Relaxed structures: Pna21 ZnCl2(010) on P-4m2 InGaSb2(001) [zincblende (100)]

1 cell of ZnCl2(010) on 2 of InGaSb2(001), with [100] along [110]; the film is strained by +3.8% and −1.3% in the plane and −0.2% along its normal. The learned potential PET-MAD placed the film on the substrate, for up to three pairs of terminations. DFT then relaxed up to 6 Å on each side of the interface, with the rest of the substrate held and the rest of the film rigid, and the same atoms of each slab alone.

The interface (20 Cl, 8 Ga, 8 In, 16 Sb and 10 Zn atoms), relaxed in r2SCAN+rVV10:
62
Lattice="4.4447 4.4447 0 -4.4447 4.4447 0 0 0 56" pbc="T T F"
In -0.002 0.01 6.87
Sb -0.004 2.684 7.021
Sb -0.002 6.226 7.019
Ga -2.228 2.229 8.566
Ga 2.219 2.226 8.564
Sb 2.245 4.449 10.092
Sb -2.244 4.451 10.093
In 0 0 11.791
In 0 4.445 11.791
Sb 0 2.222 13.498
Sb 0 6.667 13.498
Ga -2.222 2.222 14.985
Ga 2.222 2.222 14.985
Sb -2.222 4.445 16.471
Sb 2.222 4.445 16.471
In 0 0 18.179
In 0 4.445 18.179
Sb 0 2.222 19.886
Sb 0 6.667 19.886
Ga -2.222 2.222 21.373
Ga 2.222 2.222 21.373
Sb -2.222 4.445 22.859
Sb 2.222 4.445 22.859
In 0 0 24.567
In 0 4.445 24.567
Sb 0.001 2.244 26.255
Sb 0.009 6.643 26.276
Ga 2.214 2.308 27.741
Ga 2.247 6.614 27.761
Sb -2.42 4.465 29.104
Sb 2.529 4.439 29.37
In -0.014 4.552 30.381
Zn 0.26 8.593 31
Cl -0.769 2.609 31.9
Cl -0.207 6.487 31.958
Cl -3.12 4.711 33.091
Zn 0.575 2.272 33.717
Cl 1.847 4.147 33.781
Cl 0.119 7.089 35.65
Cl -0.531 2.017 35.686
Zn 3.062 4.355 35.71
Cl 1.714 4.241 37.542
Zn 0.051 5.803 37.505
Cl -2.014 4.864 37.558
Cl -0.512 2.021 39.401
Zn -2.175 3.584 39.438
Cl 0.207 7.086 39.383
Zn 0.787 2.103 41.261
Cl 1.742 4.165 41.31
Cl -2.092 4.884 41.298
Cl -0.48 1.941 43.146
Zn 3.013 4.323 43.192
Cl 0.132 7.104 43.156
Zn 0.054 5.822 45.029
Cl 1.709 4.246 45.055
Cl -2.005 4.867 45.101
Cl 0.203 7.104 46.899
Cl -0.561 2.027 47.005
Zn -2.183 3.624 47.015
Zn 1.216 2.474 48.318
Cl -2.185 4.988 48.831
Cl 1.697 4.358 49.116

The strained slab of Pna21 ZnCl2(010) alone (20 Cl and 10 Zn atoms), relaxed in r2SCAN+rVV10:
30
Lattice="4.4447 4.4447 0 -4.4447 4.4447 0 0 0 30.72" pbc="T T F"
Cl 0.007 7.152 6.636
Cl -0.628 2.103 6.89
Zn -2.535 3.16 7.412
Zn 0.743 2.11 8.696
Cl -2.095 4.944 8.711
Cl 1.691 4.177 8.805
Cl -0.511 1.937 10.601
Cl 0.124 7.115 10.639
Zn 2.988 4.316 10.66
Cl 1.71 4.244 12.537
Zn 0.048 5.805 12.5
Cl -2.018 4.866 12.553
Cl -0.516 2.023 14.397
Zn -2.178 3.587 14.433
Cl 0.204 7.088 14.378
Zn 0.784 2.106 16.257
Cl 1.739 4.167 16.305
Cl -2.095 4.886 16.294
Cl -0.484 1.944 18.141
Zn 3.009 4.325 18.187
Cl 0.129 7.107 18.151
Zn 0.051 5.824 20.024
Cl 1.706 4.248 20.05
Cl -2.009 4.869 20.096
Cl 0.2 7.107 21.895
Cl -0.565 2.029 22.001
Zn -2.186 3.627 22.01
Zn 1.212 2.477 23.314
Cl -2.188 4.991 23.827
Cl 1.694 4.36 24.111

The interface (20 Cl, 8 Ga, 8 In, 16 Sb and 10 Zn atoms), relaxed in r2SCAN+rVV10:
62
Lattice="4.4447 4.4447 0 -4.4447 4.4447 0 0 0 56" pbc="T T F"
In -0.002 0.01 6.791
Sb -0.004 2.684 6.942
Sb -0.002 6.226 6.94
Ga -2.228 2.229 8.486
Ga 2.219 2.226 8.485
Sb 2.245 4.449 10.013
Sb -2.244 4.451 10.014
In 0 0 11.711
In 0 4.445 11.711
Sb 0 2.222 13.419
Sb 0 6.667 13.419
Ga -2.222 2.222 14.906
Ga 2.222 2.222 14.906
Sb -2.222 4.445 16.392
Sb 2.222 4.445 16.392
In 0 0 18.1
In 0 4.445 18.1
Sb 0 2.222 19.807
Sb 0 6.667 19.807
Ga -2.222 2.222 21.294
Ga 2.222 2.222 21.294
Sb -2.222 4.445 22.78
Sb 2.222 4.445 22.78
In 0 0 24.488
In 0 4.445 24.488
Sb -0.036 2.247 26.199
Sb -0.047 6.643 26.172
Ga 2.201 2.301 27.689
Ga 2.158 6.477 27.658
Sb -2.431 4.405 29.065
Sb 2.752 4.429 29.274
In 0.149 4.241 30.021
Zn -3.034 5.167 31.451
Cl -0.074 2.418 31.846
Cl -0.798 6.237 31.851
Cl -2.99 4.05 33.472
Cl 2.204 4.644 33.65
Zn -0.568 7.541 33.724
Cl -0.086 2.498 35.545
Zn 0.888 4.542 35.493
Cl -0.663 6.215 35.551
Zn -1.342 2.329 37.432
Cl -2.906 3.992 37.396
Cl 2.159 4.711 37.378
Cl -0.042 2.412 39.293
Zn -2.823 5.291 39.256
Cl -0.762 6.246 39.304
Cl -2.985 4.024 41.14
Cl 2.178 4.636 41.151
Zn -0.604 7.516 41.187
Zn 0.877 4.555 43.012
Cl -0.685 6.218 43.048
Cl -0.063 2.49 43.064
Cl 2.139 4.72 44.9
Zn -1.307 2.317 44.962
Cl -2.836 4.009 44.971
Cl -0.053 2.341 46.85
Zn -2.727 5.329 46.828
Cl -0.69 6.274 46.914
Zn -0.763 8.002 48.383
Cl -3.05 4.061 48.706
Cl 1.914 4.356 49.189

The strained slab of Pna21 ZnCl2(010) alone (20 Cl and 10 Zn atoms), relaxed in r2SCAN+rVV10:
30
Lattice="4.4447 4.4447 0 -4.4447 4.4447 0 0 0 32" pbc="T T F"
Cl -0.298 2.134 7.033
Cl -0.816 6.278 7.521
Zn -2.975 5.777 7.837
Cl -2.905 4.047 9.305
Cl 2.176 4.561 9.375
Zn -0.498 7.548 9.395
Cl -0.079 2.493 11.32
Zn 0.915 4.538 11.256
Cl -0.616 6.229 11.253
Zn -1.339 2.331 13.21
Cl -2.902 3.994 13.174
Cl 2.163 4.713 13.155
Zn -2.82 5.293 15.034
Cl -0.039 2.415 15.07
Cl -0.758 6.249 15.082
Cl -2.981 4.026 16.918
Cl 2.181 4.639 16.928
Zn -0.6 7.519 16.964
Cl -0.059 2.492 18.842
Zn 0.88 4.557 18.79
Cl -0.682 6.22 18.826
Zn -1.304 2.32 20.74
Cl -2.832 4.011 20.748
Cl 2.143 4.722 20.678
Cl -0.049 2.344 22.628
Zn -2.723 5.332 22.606
Cl -0.686 6.276 22.692
Zn -0.759 8.004 24.16
Cl -3.047 4.064 24.483
Cl 1.918 4.359 24.967

The interface (20 Cl, 8 Ga, 8 In, 16 Sb and 10 Zn atoms), relaxed in r2SCAN+rVV10:
62
Lattice="4.4447 4.4447 0 -4.4447 4.4447 0 0 0 56" pbc="T T F"
Ga 2.224 2.224 6.835
Sb -2.216 4.168 6.843
Sb 2.224 4.727 6.847
In 0.003 0.003 8.629
In 0 4.449 8.632
Sb 0.005 2.225 10.363
Sb -0.005 6.671 10.364
Ga -2.222 2.222 11.832
Ga 2.222 2.222 11.832
Sb -2.222 4.445 13.318
Sb 2.222 4.445 13.318
In 0 0 15.026
In 0 4.445 15.026
Sb 0 2.222 16.733
Sb 0 6.667 16.733
Ga -2.222 2.222 18.22
Ga 2.222 2.222 18.22
Sb -2.222 4.445 19.706
Sb 2.222 4.445 19.706
In 0 0 21.414
In 0 4.445 21.414
Sb 0 2.222 23.121
Sb 0 6.667 23.121
Ga -2.222 2.222 24.608
Ga 2.222 2.222 24.608
Sb -2.217 4.43 26.093
Sb 2.275 4.459 26.082
In 0.038 4.686 27.739
In 0.028 8.776 27.839
Sb 0.094 2.312 29.334
Sb -0.435 6.672 29.671
Ga 2.08 6.498 30.142
Zn 0.375 1.542 31.771
Cl 2.612 5.051 31.943
Cl -2.472 4.242 32.018
Cl 0.512 2.695 33.744
Zn -1.061 4.319 33.827
Cl -0.203 6.418 33.85
Cl -2.344 4.155 35.694
Cl 2.678 4.904 35.67
Zn 1.113 6.559 35.705
Zn 2.592 3.599 37.527
Cl 0.527 2.659 37.58
Cl -0.19 6.482 37.564
Cl -2.416 4.261 39.423
Cl 2.748 4.881 39.405
Zn 0.367 1.38 39.46
Cl 0.45 2.68 41.32
Zn -1.116 4.344 41.283
Cl -0.161 6.405 41.332
Cl -2.384 4.182 43.168
Cl 2.674 4.9 43.178
Zn 1.109 6.563 43.214
Cl 0.536 2.663 45.123
Zn 2.595 3.618 45.051
Cl -0.194 6.486 45.077
Cl 2.745 4.9 46.921
Zn 0.358 1.42 47.037
Cl -2.465 4.267 47.028
Zn -0.688 4.715 48.34
Cl 0.356 2.784 48.854
Cl -0.206 6.598 49.138
